Relaxed crystal structures

Ta4MoC4 (P3m1), relaxed in r2SCAN:
{"group": "P3m1", "cell": {"a": 3.131, "c": 12.515}, "sites": [["Ta", "1a", 0, 0, 0], ["C", "1c", "2/3", "1/3", 0.0951], ["Ta", "1b", "1/3", "2/3", 0.2001], ["C", "1a", 0, 0, 0.3045], ["Ta", "1c", "2/3", "1/3", 0.4067], ["C", "1b", "1/3", "2/3", 0.5124], ["Ta", "1a", 0, 0, 0.6166], ["C", "1c", "2/3", "1/3", 0.7211], ["Mo", "1b", "1/3", "2/3", 0.8082]]}

Ti4MoC5 (P63/mmc), relaxed in r2SCAN:
{"group": "P6_3/mmc", "cell": {"a": 3.045, "c": 25.185}, "sites": [["C", "2a", 0, 0, 0], ["Ti", "4f", "1/3", "2/3", 0.0498], ["C", "4f", "2/3", "1/3", 0.0999], ["Ti", "4e", 0, 0, 0.1495], ["C", "4f", "1/3", "2/3", 0.1995], ["Mo", "2d", "2/3", "1/3", 0.25]]}
